Relaxed structures: Sc2Ru3Sn

In Sc2Ru3Sn, every Sc atom was replaced by Ti, Zr or Hf. Each began in the structure of Sc2Ru3Sn, and the atoms and the lattice relaxed within its symmetry.

Ti2Ru3Sn (P-3m1), relaxed in PBEsol:
{"group": "P-3m1", "cell": {"a": 4.356, "c": 5.392}, "sites": [["Ru", "1a", 0, 0, 0], ["Ru", "2d", "1/3", "2/3", 0.6839], ["Sn", "1b", 0, 0, 0.5], ["Ti", "2d", "1/3", "2/3", 0.1696]]}

Ti2Ru3Sn (P-3m1), relaxed in HSE06:
{"group": "P-3m1", "cell": {"a": 4.359, "c": 5.401}, "sites": [["Ru", "1a", 0, 0, 0], ["Ru", "2d", "1/3", "2/3", 0.6822], ["Sn", "1b", 0, 0, 0.5], ["Ti", "2d", "1/3", "2/3", 0.17]]}

Zr2Ru3Sn (P-3m1), relaxed in PBEsol:
{"group": "P-3m1", "cell": {"a": 4.539, "c": 5.569}, "sites": [["Ru", "1a", 0, 0, 0], ["Ru", "2d", "1/3", "2/3", 0.6782], ["Sn", "1b", 0, 0, 0.5], ["Zr", "2d", "1/3", "2/3", 0.177]]}

Zr2Ru3Sn (P-3m1), relaxed in HSE06:
{"group": "P-3m1", "cell": {"a": 4.545, "c": 5.596}, "sites": [["Ru", "1a", 0, 0, 0], ["Ru", "2d", "1/3", "2/3", 0.6766], ["Sn", "1b", 0, 0, 0.5], ["Zr", "2d", "1/3", "2/3", 0.1776]]}

Hf2Ru3Sn (P-3m1), relaxed in PBEsol:
{"group": "P-3m1", "cell": {"a": 4.513, "c": 5.547}, "sites": [["Hf", "2d", "1/3", "2/3", 0.1743], ["Ru", "1a", 0, 0, 0], ["Ru", "2d", "1/3", "2/3", 0.6761], ["Sn", "1b", 0, 0, 0.5]]}

Hf2Ru3Sn (P-3m1), relaxed in HSE06:
{"group": "P-3m1", "cell": {"a": 4.526, "c": 5.573}, "sites": [["Hf", "2d", "1/3", "2/3", 0.1749], ["Ru", "1a", 0, 0, 0], ["Ru", "2d", "1/3", "2/3", 0.675], ["Sn", "1b", 0, 0, 0.5]]}

Ti2Ru3Sn (P-3m1), held on the lattice of Sc2Ru3Sn, relaxed in r2SCAN:
{"group": "P-3m1", "cell": {"a": 4.55, "c": 5.432}, "sites": [["Ru", "1a", 0, 0, 0], ["Ru", "2d", "1/3", "2/3", 0.6836], ["Sn", "1b", 0, 0, 0.5], ["Ti", "2d", "1/3", "2/3", 0.1685]]}

Ti2Ru3Sn (P-3m1), held on the lattice of Sc2Ru3Sn, relaxed in PBEsol:
{"group": "P-3m1", "cell": {"a": 4.514, "c": 5.407}, "sites": [["Ru", "1a", 0, 0, 0], ["Ru", "2d", "1/3", "2/3", 0.6845], ["Sn", "1b", 0, 0, 0.5], ["Ti", "2d", "1/3", "2/3", 0.168]]}

Ti2Ru3Sn (P-3m1), held on the lattice of Sc2Ru3Sn, relaxed in HSE06:
{"group": "P-3m1", "cell": {"a": 4.547, "c": 5.393}, "sites": [["Ru", "1a", 0, 0, 0], ["Ru", "2d", "1/3", "2/3", 0.6822], ["Sn", "1b", 0, 0, 0.5], ["Ti", "2d", "1/3", "2/3", 0.1686]]}
